Relaxed crystal structures

CsK2Au2 (I4/mmm), relaxed in PBEsol:
{"group": "I4/mmm", "cell": {"a": 5.159, "c": 14.035}, "sites": [["Cs", "2a", 0, 0, 0], ["K", "4d", 0, 0.5, 0.25], ["Au", "4e", 0, 0, 0.403]]}
